Relaxed structures from a DFT study of these cases:
- bis(ethylbenzene)molybdenum adsorbed on a full inhibitor layer of trimethoxy(propyl)silane (bound by Si(nPr)(OMe)3 → SiC5H13O2* + CH2O* + ½ H2; 2.0 per nm²) on bare W(110)
- the reaction Mo(PhEt)2 → C16H19Mo* + H* (by C-H scission; Mo(PhEt)2 = bis(ethylbenzene)molybdenum) at a full inhibitor layer of trimethoxy(propyl)silane (bound by Si(nPr)(OMe)3 → SiC5H13O2* + CH2O* + ½ H2; 2.0 per nm²) on bare W(110)
- the reaction [CH2O]* + Mo(PhEt)2 → [CH2O]Mo(PhEt)* + PhEt (Mo(PhEt)2 = bis(ethylbenzene)molybdenum) at a full inhibitor layer of trimethoxy(propyl)silane (bound by Si(nPr)(OMe)3 → SiC5H13O2* + CH2O* + ½ H2; 2.0 per nm²) on bare W(110)
- bis(ethylbenzene)molybdenum adsorbed on a full inhibitor layer of trimethoxy(propyl)silane (bound by Si(nPr)(OMe)3 → SiC5H13O2* + CH2O* + ½ H2; 2.0 per nm²), less one molecule per cell, on bare W(110)
- the reaction Mo(PhEt)2 → C16H19Mo* + H* (by C-H scission; Mo(PhEt)2 = bis(ethylbenzene)molybdenum) at a full inhibitor layer of trimethoxy(propyl)silane (bound by Si(nPr)(OMe)3 → SiC5H13O2* + CH2O* + ½ H2; 2.0 per nm²), less one molecule per cell, on bare W(110)

They can include metastable forms and reference structures, such as a clean host or a free molecule. Learned potentials proposed many of the starting structures, and made any amorphous part.

A slab (C34H65MoO9Si3W84), relaxed in r2SCAN+rVV10 with the first 42 atoms held:
196
Lattice="12.9382 0 0 -5.9863 11.47 0 0 0 32.5" pbc="T T F"
W 3.862 0.273 6
W 11.586 0.819 6
W 6.373 1.365 6
W 1.159 1.912 6
W 8.883 2.458 6
W 3.669 3.004 6
W -1.545 3.55 6
W 6.179 4.096 6
W 0.965 4.643 6
W 8.69 5.189 6
W 3.476 5.735 6
W -1.738 6.281 6
W 5.986 6.827 6
W 0.772 7.374 6
W 8.497 7.92 6
W 3.283 8.466 6
W -1.931 9.012 6
W 5.793 9.558 6
W 0.579 10.104 6
W -4.635 10.651 6
W 3.09 11.197 6
W 0 0 8.235
W 7.724 0.546 8.235
W 2.51 1.092 8.235
W 10.235 1.639 8.235
W 5.021 2.185 8.235
W -0.193 2.731 8.235
W 7.531 3.277 8.235
W 2.317 3.823 8.235
W 10.042 4.37 8.235
W 4.828 4.916 8.235
W -0.386 5.462 8.235
W 7.338 6.008 8.235
W 2.124 6.554 8.235
W -3.09 7.101 8.235
W 4.635 7.647 8.235
W -0.579 8.193 8.235
W 7.145 8.739 8.235
W 1.931 9.285 8.235
W -3.283 9.832 8.235
W 4.441 10.378 8.235
W -0.772 10.924 8.235
W 11.597 0.813 10.443
W 0.946 4.644 10.435
W -4.62 10.644 10.408
W 3.867 0.269 10.491
W 6.38 1.375 10.464
W 1.163 1.923 10.482
W 8.87 2.461 10.464
W 3.665 2.986 10.47
W -1.548 3.523 10.483
W 6.17 4.101 10.482
W 8.688 5.184 10.473
W 3.471 5.731 10.471
W -1.723 6.301 10.486
W 5.974 6.827 10.459
W 0.778 7.383 10.5
W 8.501 7.918 10.477
W 3.284 8.482 10.494
W -1.915 8.995 10.472
W 5.784 9.549 10.451
W 0.57 10.078 10.519
W 3.081 11.201 10.487
W -5.938 11.401 12.54
W 7.738 0.524 12.619
W 10.052 4.358 12.62
W 4.794 4.929 12.601
W -0.361 5.411 12.603
W 2.102 6.548 12.607
W 7.175 8.725 12.585
W -0.751 10.989 12.607
W 2.46 1.073 12.703
W 10.208 1.62 12.721
W 4.996 2.184 12.701
W -0.197 2.739 12.675
W 7.492 3.269 12.659
W 2.301 3.833 12.679
W 7.306 6.007 12.704
W -3.13 7.068 12.67
W 4.588 7.611 12.68
W 1.947 9.256 12.747
W -3.31 9.828 12.692
W 4.528 10.41 12.735
W -0.523 8.167 13.042
H -1.514 6.659 13.705
O -1.622 9.758 14.033
C 11.71 0.4 14.348
O 11.704 1.836 14.293
O 8.582 6.58 14.393
H 12.822 0.101 14.477
C 7.432 7.374 14.461
H 7.661 8.474 14.629
Si 9.236 2.642 14.82
Si 3.068 2.901 14.84
C -2.878 9.663 14.774
O 4.762 2.451 14.906
O 7.609 3.171 14.893
O 10.011 4.172 14.862
O 4.449 7.657 14.901
Si 4.04 9.314 14.89
O 2.531 1.244 15.031
O 2.304 9.394 15
H 2.428 11.465 14.955
H -0.878 4.089 15.207
H 11.32 0.097 15.315
H 6.171 4.536 15.345
H 6.756 7.041 15.251
H -2.855 8.732 15.336
H 0.831 10.77 15.329
H 0.477 5.925 15.403
H 2.851 6.466 15.424
C -0.152 7.999 15.378
H -2.962 10.538 15.413
C 1.894 10.661 15.497
H 4.776 0.509 15.637
H 6.339 1.374 15.613
C -1.788 4.511 15.649
H 4.464 5.75 15.614
H -1.722 5.595 15.671
C 3.88 6.664 15.736
C 5.273 1.466 15.81
H 0.627 1.575 15.811
C 7.09 4.159 15.793
H 7.803 4.976 15.901
H -4.757 11.366 15.851
C 1.507 0.944 15.969
C 0.384 6.838 15.99
H -0.817 9.985 16.003
C -0.305 9.086 16.312
H 2.689 4.744 16.394
H 9.499 0.84 16.469
C 9.666 1.913 16.519
C 2.644 3.665 16.54
H 10.753 2.022 16.611
H 6.672 9.65 16.613
H 2.125 10.74 16.561
H 1.571 3.467 16.677
H -1.911 4.142 16.668
C 4.513 9.69 16.708
H 5.11 1.78 16.84
H 6.877 3.697 16.757
H 3.895 6.995 16.779
H -4.19 8.029 16.814
H 1.885 1.096 16.984
H 9.318 5.645 17.014
H 5.957 8.102 16.977
H 4.441 10.752 16.958
C 5.867 9.171 17.187
C 0.895 6.81 17.313
H 3.715 9.208 17.295
Mo -1.244 7.523 17.627
C -3.527 7.707 17.61
C 0.305 9.155 17.604
H 4.459 3.579 17.706
H 1.308 5.891 17.709
C -3.224 6.335 17.747
H -2.685 10.64 17.718
H 7.934 2.157 17.786
C 8.995 2.429 17.795
C 3.403 3.312 17.823
H 9.024 3.522 17.844
H 0.647 11.255 17.774
H -4.349 10.163 17.863
H 3.383 2.23 17.999
C 0.934 7.988 18.096
C -3.388 10.126 18.382
C 0.248 10.446 18.395
C -3.004 8.67 18.523
H -0.798 10.714 18.563
C 6.079 9.407 18.679
C -2.349 5.883 18.757
H -2.103 4.832 18.853
H 6.107 10.476 18.91
H 9.603 0.756 19.035
C 9.649 1.849 19.045
H 2.965 5.103 18.971
H 7.008 8.955 19.035
H 10.705 2.129 19.093
C 2.852 4.019 19.058
H 1.374 7.966 19.085
H 1.787 3.807 19.187
H 5.256 8.97 19.252
H 2.095 0.427 19.52
C -2.17 8.2 19.57
H 2.053 10.21 19.579
C -1.809 6.831 19.673
C 0.993 10.435 19.721
C -3.5 10.892 19.695
H 9.165 2.2 19.959
H 3.371 3.705 19.966
H -2.532 11.003 20.188
H 0.925 11.411 20.204
H -1.737 8.908 20.266
H 0.586 9.692 20.409
H -4.172 10.385 20.391
H -1.134 6.512 20.458

A slab (C26H55MoO9Si3W84), relaxed in r2SCAN+rVV10 with the first 42 atoms held:
178
Lattice="12.9382 0 0 -5.9863 11.47 0 0 0 32.5" pbc="T T F"
W 3.862 0.273 6
W 11.586 0.819 6
W 6.373 1.365 6
W 1.159 1.912 6
W 8.883 2.458 6
W 3.669 3.004 6
W -1.545 3.55 6
W 6.179 4.096 6
W 0.965 4.643 6
W 8.69 5.189 6
W 3.476 5.735 6
W -1.738 6.281 6
W 5.986 6.827 6
W 0.772 7.374 6
W 8.497 7.92 6
W 3.283 8.466 6
W -1.931 9.012 6
W 5.793 9.558 6
W 0.579 10.104 6
W -4.635 10.651 6
W 3.09 11.197 6
W 0 0 8.235
W 7.724 0.546 8.235
W 2.51 1.092 8.235
W 10.235 1.639 8.235
W 5.021 2.185 8.235
W -0.193 2.731 8.235
W 7.531 3.277 8.235
W 2.317 3.823 8.235
W 10.042 4.37 8.235
W 4.828 4.916 8.235
W -0.386 5.462 8.235
W 7.338 6.008 8.235
W 2.124 6.554 8.235
W -3.09 7.101 8.235
W 4.635 7.647 8.235
W -0.579 8.193 8.235
W 7.145 8.739 8.235
W 1.931 9.285 8.235
W -3.283 9.832 8.235
W 4.441 10.378 8.235
W -0.772 10.924 8.235
W 5.993 6.819 10.438
W -4.619 10.64 10.411
W 3.865 0.284 10.482
W 11.598 0.81 10.455
W 6.37 1.364 10.488
W 1.16 1.919 10.494
W 8.871 2.466 10.465
W 3.677 3.002 10.474
W -1.544 3.516 10.495
W 6.17 4.101 10.492
W 0.96 4.652 10.462
W 8.694 5.177 10.485
W 3.473 5.731 10.494
W -1.734 6.272 10.456
W 0.784 7.38 10.486
W 8.497 7.905 10.465
W 3.264 8.466 10.488
W -1.914 9.008 10.464
W 5.775 9.559 10.463
W 0.575 10.108 10.462
W 3.086 11.198 10.489
W 7.731 0.542 12.62
W 2.483 1.077 12.64
W 4.787 4.958 12.642
W -0.377 5.437 12.6
W 4.588 7.67 12.648
W -0.625 8.166 12.628
W 7.176 8.732 12.621
W -3.296 9.794 12.598
W -5.932 11.394 12.573
W 10.202 1.615 12.717
W 5.017 2.194 12.707
W -0.198 2.729 12.699
W 7.505 3.285 12.665
W 2.31 3.799 12.71
W 10.089 4.372 12.654
W 7.291 6.028 12.703
W -3.113 7.083 12.651
W 1.943 9.33 12.675
W 4.49 10.407 12.691
W -0.786 10.948 12.72
W 2.087 6.519 12.766
C 11.69 0.306 14.34
O 11.634 1.748 14.322
C -1.681 9.585 14.259
O 8.628 6.613 14.381
C 7.467 7.393 14.476
H -2.8 9.47 14.538
H 12.786 0.033 14.578
H 7.703 8.496 14.641
H -1.216 8.664 14.713
Si 9.226 2.654 14.831
Si 3.493 7.917 14.846
O 2.464 9.323 14.831
O -1.19 10.758 14.829
O 4.852 2.363 14.901
Si 3.213 2.942 14.89
O 7.621 3.234 14.932
O 10.008 4.187 14.883
O 2.233 6.722 14.959
H 5.179 11.379 15.211
H 6.818 7.058 15.288
H 0.682 2.212 15.512
H 6.234 4.621 15.519
H 6.025 0.827 15.621
O 2.597 1.409 15.576
H -1.893 5.761 15.65
H 0.479 7.608 15.624
H -1.042 4.194 15.73
H 7.937 5.133 15.717
H 0.565 5.839 15.723
C 7.238 4.304 15.813
C -2.011 4.693 15.842
H 0.726 9.868 15.822
H 2.013 11.082 15.784
C 1.132 6.761 15.857
C 1.804 10.012 15.89
C 5.48 1.694 15.985
H 3.582 5.029 16.084
C 1.296 1.579 16.159
H 5.888 9.251 16.195
H 0.831 0.599 16.26
H 9.662 0.747 16.285
C 3.115 4.09 16.402
C 9.679 1.824 16.481
H 6.171 2.364 16.483
H 2.05 4.339 16.484
H -2.788 8.303 16.544
C 4.227 7.932 16.594
H 10.737 2.056 16.654
H 4.84 7.026 16.692
Mo -2.2 11.22 16.684
H 4.756 1.478 16.821
H 7.231 3.944 16.844
H 4.466 10.068 16.796
H 10.535 4.536 16.851
H 1.497 6.828 16.887
C 5.073 9.163 16.924
H 2.178 9.658 16.853
H 1.385 2.038 17.146
H -4.765 9.728 17.079
C -2.674 9.142 17.225
H 3.431 7.826 17.344
H -0.524 8.881 17.478
C -3.8 9.962 17.515
H 7.83 1.846 17.607
C 8.889 2.075 17.765
H 4.731 3.641 17.77
C 3.637 3.689 17.784
C -1.396 9.459 17.771
H 3.299 2.68 18.047
H 8.936 3.132 18.048
C 5.631 9.139 18.341
H 0.908 10.781 18.332
C -3.644 11.075 18.397
H 6.288 8.278 18.488
C -1.211 10.646 18.542
H 1.502 0.257 18.6
H 3.555 5.679 18.646
H 6.207 10.039 18.568
H 9.337 0.158 18.672
C 9.409 1.222 18.917
H 2.108 4.711 18.932
C 3.199 4.669 18.868
C -2.366 11.423 18.892
H 10.46 1.44 19.12
H 4.821 9.067 19.073
C 0.141 11.023 19.075
H 6.165 0.639 19.219
H 3.744 0.845 19.497
H 8.844 1.392 19.836
H 3.582 4.388 19.852
H 0.457 9.232 20.257
C 0.468 10.316 20.391
H 1.454 10.604 20.762
H -0.271 10.561 21.156

A slab (C26H55MoO9Si3W84, net moment 1 μB), relaxed in r2SCAN+rVV10 with the first 42 atoms held:
178
Lattice="12.9382 0 0 -5.9863 11.47 0 0 0 32.5" pbc="T T F"
W 3.862 0.273 6
W 11.586 0.819 6
W 6.373 1.365 6
W 1.159 1.912 6
W 8.883 2.458 6
W 3.669 3.004 6
W -1.545 3.55 6
W 6.179 4.096 6
W 0.965 4.643 6
W 8.69 5.189 6
W 3.476 5.735 6
W -1.738 6.281 6
W 5.986 6.827 6
W 0.772 7.374 6
W 8.497 7.92 6
W 3.283 8.466 6
W -1.931 9.012 6
W 5.793 9.558 6
W 0.579 10.104 6
W -4.635 10.651 6
W 3.09 11.197 6
W 0 0 8.235
W 7.724 0.546 8.235
W 2.51 1.092 8.235
W 10.235 1.639 8.235
W 5.021 2.185 8.235
W -0.193 2.731 8.235
W 7.531 3.277 8.235
W 2.317 3.823 8.235
W 10.042 4.37 8.235
W 4.828 4.916 8.235
W -0.386 5.462 8.235
W 7.338 6.008 8.235
W 2.124 6.554 8.235
W -3.09 7.101 8.235
W 4.635 7.647 8.235
W -0.579 8.193 8.235
W 7.145 8.739 8.235
W 1.931 9.285 8.235
W -3.283 9.832 8.235
W 4.441 10.378 8.235
W -0.772 10.924 8.235
W 5.993 6.819 10.439
W -4.62 10.64 10.409
W 3.866 0.283 10.481
W 11.597 0.81 10.455
W 6.371 1.365 10.488
W 1.16 1.919 10.493
W 8.871 2.466 10.465
W 3.677 3.003 10.472
W -1.544 3.516 10.495
W 6.17 4.102 10.492
W 0.959 4.652 10.463
W 8.694 5.177 10.485
W 3.472 5.732 10.495
W -1.734 6.272 10.456
W 0.784 7.38 10.487
W 8.497 7.905 10.465
W 3.263 8.467 10.489
W -1.914 9.005 10.463
W 5.774 9.56 10.464
W 0.573 10.11 10.466
W 3.085 11.198 10.491
W 7.73 0.54 12.622
W 2.483 1.079 12.63
W 4.787 4.957 12.642
W -0.377 5.437 12.6
W -0.624 8.168 12.629
W 7.176 8.732 12.62
W -3.295 9.797 12.597
W -5.931 11.395 12.573
W 10.202 1.615 12.719
W 5.016 2.191 12.699
W -0.198 2.729 12.7
W 7.504 3.286 12.664
W 2.313 3.795 12.718
W 10.089 4.373 12.653
W 7.291 6.03 12.704
W -3.114 7.084 12.651
W 4.587 7.67 12.652
W 1.943 9.33 12.68
W 4.49 10.406 12.691
W -0.793 10.944 12.716
W 2.088 6.519 12.762
C 11.694 0.307 14.343
O 11.637 1.748 14.327
C -1.682 9.589 14.263
O 8.633 6.622 14.386
C 7.467 7.396 14.476
H -2.808 9.453 14.515
H 12.792 0.034 14.579
H 7.697 8.501 14.639
H -1.225 8.661 14.713
Si 9.227 2.654 14.827
Si 3.489 7.905 14.847
O 2.453 9.307 14.844
O 4.853 2.353 14.899
Si 3.226 2.968 14.892
O 7.622 3.236 14.935
O 10.007 4.188 14.886
O -1.217 10.755 14.88
O 2.233 6.708 14.962
H 5.183 11.376 15.212
H 6.817 7.06 15.288
H 0.7 2.308 15.529
H 6.241 4.629 15.521
H 6.11 0.884 15.589
O 2.582 1.442 15.632
H -1.889 5.761 15.647
H 0.475 7.589 15.615
H -1.046 4.192 15.74
H 7.945 5.141 15.703
H 0.566 5.822 15.722
C 7.246 4.313 15.811
C -2.014 4.695 15.845
H 0.709 9.883 15.796
H 2.04 11.048 15.846
C 1.13 6.746 15.855
C 1.79 9.984 15.905
C 5.513 1.71 15.969
H 3.651 5.036 16.108
C 1.276 1.653 16.19
H 5.86 9.264 16.207
H 0.77 0.693 16.272
H 9.673 0.748 16.279
C 3.163 4.105 16.416
C 9.677 1.824 16.481
H 6.146 2.41 16.502
H 2.105 4.379 16.505
H -2.894 8.259 16.505
C 4.222 7.919 16.598
Mo -2.342 11.179 16.646
H 10.731 2.066 16.665
H 4.851 7.024 16.69
H 4.795 1.394 16.766
H 7.248 3.961 16.845
H 4.425 10.058 16.807
H 10.527 4.545 16.854
H 1.49 6.818 16.886
C 5.045 9.162 16.934
H 2.118 9.582 16.868
H -4.887 9.673 17.034
H 1.359 2.108 17.181
C -2.79 9.099 17.182
H 3.428 7.794 17.347
H -0.643 8.875 17.416
C -3.927 9.913 17.47
H 7.813 1.841 17.581
C -1.52 9.425 17.74
C 8.871 2.061 17.758
H 4.769 3.616 17.782
C 3.676 3.675 17.792
H 3.326 2.666 18.036
H 8.92 3.114 18.055
H 0.775 10.808 18.243
C 5.599 9.143 18.354
C -3.781 11.01 18.375
H 6.275 8.297 18.499
C -1.336 10.629 18.487
H 9.29 0.129 18.648
H 1.362 0.192 18.562
H 6.153 10.055 18.59
H 3.611 5.648 18.69
C -2.504 11.389 18.849
C 9.368 1.189 18.907
C 3.244 4.639 18.893
H 2.154 4.692 18.955
C 0.017 11.03 19
H 6.02 0.646 19.148
H 10.419 1.395 19.125
H 4.789 9.048 19.082
H 3.599 0.814 19.447
H 8.794 1.356 19.821
H 3.621 4.336 19.874
H 0.387 9.24 20.169
C 0.378 10.323 20.307
H 1.365 10.631 20.659
H -0.35 10.552 21.087

A slab (C28H50MoO6Si2W84), relaxed in r2SCAN+rVV10 with the first 42 atoms held:
171
Lattice="12.9382 0 0 -5.9863 11.47 0 0 0 30" pbc="T T F"
W 3.862 0.273 6
W 11.586 0.819 6
W 6.373 1.365 6
W 1.159 1.912 6
W 8.883 2.458 6
W 3.669 3.004 6
W -1.545 3.55 6
W 6.179 4.096 6
W 0.965 4.643 6
W 8.69 5.189 6
W 3.476 5.735 6
W -1.738 6.281 6
W 5.986 6.827 6
W 0.772 7.374 6
W 8.497 7.92 6
W 3.283 8.466 6
W -1.931 9.012 6
W 5.793 9.558 6
W 0.579 10.104 6
W -4.635 10.651 6
W 3.09 11.197 6
W 0 0 8.235
W 7.724 0.546 8.235
W 2.51 1.092 8.235
W 10.235 1.639 8.235
W 5.021 2.185 8.235
W -0.193 2.731 8.235
W 7.531 3.277 8.235
W 2.317 3.823 8.235
W 10.042 4.37 8.235
W 4.828 4.916 8.235
W -0.386 5.462 8.235
W 7.338 6.008 8.235
W 2.124 6.554 8.235
W -3.09 7.101 8.235
W 4.635 7.647 8.235
W -0.579 8.193 8.235
W 7.145 8.739 8.235
W 1.931 9.285 8.235
W -3.283 9.832 8.235
W 4.441 10.378 8.235
W -0.772 10.924 8.235
W 6.018 6.821 10.447
W 5.763 9.561 10.432
W 3.855 0.262 10.495
W 11.586 0.84 10.459
W 6.37 1.377 10.474
W 1.173 1.934 10.48
W 8.892 2.465 10.472
W 3.677 2.997 10.477
W -1.537 3.544 10.511
W 6.171 4.113 10.472
W 0.961 4.637 10.488
W 8.688 5.202 10.484
W 3.482 5.726 10.509
W -1.718 6.282 10.462
W 0.807 7.353 10.461
W 8.507 7.926 10.495
W 3.26 8.469 10.45
W -1.939 9.009 10.486
W 0.566 10.104 10.465
W -4.645 10.656 10.454
W 3.081 11.205 10.465
W 12.919 0.002 12.561
W 7.643 0.536 12.576
W 4.641 7.657 12.635
W -0.508 8.156 12.571
W 7.078 8.825 12.615
W 4.469 10.373 12.564
W 2.45 1.05 12.665
W 10.213 1.643 12.744
W 5.043 2.155 12.661
W -0.217 2.683 12.743
W 7.571 3.356 12.739
W 10.028 4.407 12.675
W 4.855 4.947 12.651
W -0.393 5.433 12.727
W 7.366 6.049 12.674
W 2.172 6.584 12.689
W -2.995 7.094 12.7
W 1.953 9.323 12.702
W -3.379 9.829 12.729
W -0.809 10.92 12.658
W 2.362 3.857 12.777
O 8.503 7.074 14.242
C -1.758 8.617 14.331
O -1.97 10.029 14.314
C 8.305 1.765 14.413
C 0.612 4.089 14.448
C 8.274 8.49 14.42
H 7.609 0.876 14.583
H 1.745 4.411 14.574
H -0.191 6.194 14.566
H -0.646 8.448 14.592
H 10.086 0.496 14.722
H 0.688 1.885 14.771
Si 3.34 2.655 14.813
H 7.2 8.615 14.753
O 2.614 1.081 14.918
O 4.957 2.112 14.934
C 7.715 3.03 14.896
Si 3.649 8.008 14.851
O 2.493 9.334 14.875
C 9.685 1.503 14.952
C -0.348 5.132 14.953
C 0.221 2.807 15.106
Mo 11.008 3.426 15.099
H 6.662 2.999 15.158
O 2.57 6.738 15.245
H -2.293 8.155 15.16
H -4.083 8.879 15.259
H 5.034 0.118 15.527
H 5.651 10.061 15.6
H -4.894 11.368 15.625
C 5.279 1.109 15.907
C 8.469 3.788 15.893
H 6.889 5.192 15.861
H 0.795 9.926 15.884
C 2.066 0.281 15.953
H 8.444 5.924 15.955
C 1.882 9.972 15.992
H 2.194 11.018 16.03
H 6.342 1.183 16.133
H 4.292 5.192 16.21
H 0.885 7.488 16.195
H -3.257 10.906 16.15
C 9.994 1.909 16.297
C -0.947 5.15 16.256
H 5.527 7.588 16.314
C 7.864 5.089 16.351
C 1.747 6.845 16.394
H -1.063 7.262 16.427
C 4.695 8.299 16.418
C -0.218 2.822 16.458
C 3.133 3.407 16.548
H 2.172 3.918 16.633
H -2.605 6.463 16.592
C 5.253 9.715 16.566
C 9.382 3.118 16.718
H 1.396 5.856 16.679
H 4.715 1.3 16.823
H 5.226 3.856 16.85
H 4.439 10.405 16.811
H 1.939 0.873 16.862
C 4.261 4.367 16.93
C -1.547 6.392 16.87
H 2.184 9.483 16.919
H 10.539 1.266 16.979
H -0.206 1.9 17.03
C -0.755 3.98 17.032
H 2.307 7.265 17.234
H 3.089 2.597 17.29
H 4.182 8.013 17.346
H 7.196 9.19 17.373
C 6.339 9.82 17.631
H 9.62 3.521 17.696
H 6.702 10.846 17.746
C 7.714 5.254 17.861
H -1.128 3.936 18.046
H 7.169 6.175 18.081
H 7.166 4.421 18.31
C 4.097 4.91 18.346
H 8.68 5.327 18.364
C -1.408 6.495 18.386
H 3.114 5.369 18.477
H 4.853 5.66 18.583
H 5.969 9.486 18.604
H -0.363 6.412 18.694
H -1.79 7.457 18.732
H -1.972 5.719 18.907
H 4.18 4.106 19.083

A slab (C28H50MoO6Si2W84), relaxed in r2SCAN+rVV10 with the first 42 atoms held:
171
Lattice="12.9382 0 0 -5.9863 11.47 0 0 0 30" pbc="T T F"
W 3.862 0.273 6
W 11.586 0.819 6
W 6.373 1.365 6
W 1.159 1.912 6
W 8.883 2.458 6
W 3.669 3.004 6
W -1.545 3.55 6
W 6.179 4.096 6
W 0.965 4.643 6
W 8.69 5.189 6
W 3.476 5.735 6
W -1.738 6.281 6
W 5.986 6.827 6
W 0.772 7.374 6
W 8.497 7.92 6
W 3.283 8.466 6
W -1.931 9.012 6
W 5.793 9.558 6
W 0.579 10.104 6
W -4.635 10.651 6
W 3.09 11.197 6
W 0 0 8.235
W 7.724 0.546 8.235
W 2.51 1.092 8.235
W 10.235 1.639 8.235
W 5.021 2.185 8.235
W -0.193 2.731 8.235
W 7.531 3.277 8.235
W 2.317 3.823 8.235
W 10.042 4.37 8.235
W 4.828 4.916 8.235
W -0.386 5.462 8.235
W 7.338 6.008 8.235
W 2.124 6.554 8.235
W -3.09 7.101 8.235
W 4.635 7.647 8.235
W -0.579 8.193 8.235
W 7.145 8.739 8.235
W 1.931 9.285 8.235
W -3.283 9.832 8.235
W 4.441 10.378 8.235
W -0.772 10.924 8.235
W 6.022 6.82 10.444
W 5.765 9.562 10.431
W 3.854 0.264 10.495
W 11.587 0.841 10.463
W 6.368 1.378 10.472
W 1.17 1.935 10.482
W 8.892 2.464 10.475
W 3.674 2.999 10.481
W -1.538 3.544 10.511
W 6.173 4.113 10.474
W 0.962 4.639 10.484
W 8.688 5.2 10.485
W 3.483 5.727 10.507
W -1.721 6.286 10.458
W 0.807 7.353 10.46
W 8.507 7.926 10.495
W 3.26 8.466 10.45
W -1.939 9.011 10.484
W 0.566 10.102 10.463
W -4.644 10.655 10.458
W 3.083 11.202 10.462
W 12.919 0.001 12.566
W 7.639 0.534 12.572
W 4.652 7.656 12.623
W -0.516 8.156 12.575
W 7.085 8.823 12.619
W 4.471 10.37 12.563
W 2.445 1.051 12.667
W 10.217 1.636 12.744
W 5.033 2.159 12.662
W 7.569 3.347 12.747
W 10.025 4.397 12.673
W 4.856 4.945 12.65
W -0.402 5.444 12.712
W 7.371 6.044 12.679
W 2.175 6.578 12.702
W -3.008 7.095 12.692
W 1.953 9.322 12.695
W -3.366 9.82 12.733
W -0.809 10.929 12.654
W -0.218 2.69 12.757
W 2.369 3.854 12.774
O 8.525 7.044 14.267
C -1.727 8.661 14.342
O -1.945 10.065 14.326
C 8.258 1.73 14.421
C 8.296 8.462 14.419
C 0.55 4.134 14.464
H -0.404 6.202 14.537
H 7.551 0.844 14.576
H 1.652 4.455 14.619
H -0.602 8.488 14.57
H 10.031 0.452 14.721
H 7.213 8.593 14.733
H 0.676 1.925 14.78
Si 3.294 2.658 14.825
Si 3.652 8.012 14.823
O 2.586 1.072 14.914
O 4.914 2.124 14.946
C 7.67 2.989 14.908
C -0.484 5.132 14.936
O 2.486 9.327 14.868
C 9.636 1.46 14.956
C 0.172 2.833 15.104
H 6.608 2.976 15.124
Mo 10.935 3.357 15.11
O 2.558 6.72 15.124
H -2.231 8.209 15.195
H -4.08 8.859 15.268
H 4.991 0.135 15.555
H 5.634 10.005 15.634
H -4.937 11.366 15.603
C 2.024 0.272 15.94
C 5.239 1.128 15.927
C 8.394 3.726 15.937
H 6.825 5.14 15.865
H 0.799 7.424 15.938
H 0.776 9.919 15.855
H -2.538 6.679 16.036
C 1.861 9.951 15.986
H 2.184 10.992 16.05
H 6.303 1.203 16.149
H 8.376 5.863 16.073
H -3.306 10.892 16.139
C -1.102 5.129 16.227
H 4.189 5.194 16.219
C 1.661 6.817 16.217
C 9.94 1.851 16.312
H 5.466 7.518 16.339
C 7.772 5.017 16.404
C 4.647 8.247 16.427
C -0.262 2.839 16.462
H 1.324 5.824 16.501
C 3.059 3.391 16.565
H 2.085 3.875 16.649
C 5.232 9.652 16.596
C 9.311 3.05 16.748
H 4.68 1.328 16.843
C -1.934 6.23 16.827
H 1.895 0.86 16.851
H 5.133 3.888 16.9
H 2.138 9.44 16.91
H 4.43 10.352 16.853
H 10.486 1.204 16.99
H -0.22 1.921 17.039
C -0.844 3.979 17.024
C 4.157 4.381 16.952
H -0.706 8.038 17.049
H 2.152 7.272 17.081
H 3.035 2.579 17.305
H 4.097 7.966 17.334
H 7.167 9.079 17.386
H -2.656 5.731 17.479
H 9.548 3.44 17.731
C -1.226 7.302 17.661
C 6.324 9.721 17.658
H 6.705 10.739 17.784
C 7.532 5.121 17.908
H -1.236 3.938 18.033
H 6.988 6.04 18.136
H 6.946 4.279 18.285
H -0.5 6.856 18.345
H -1.961 7.844 18.262
C 3.949 4.945 18.354
H 2.959 5.4 18.446
H 8.463 5.152 18.478
H 4.693 5.704 18.603
H 5.952 9.381 18.628
H 4.013 4.153 19.106
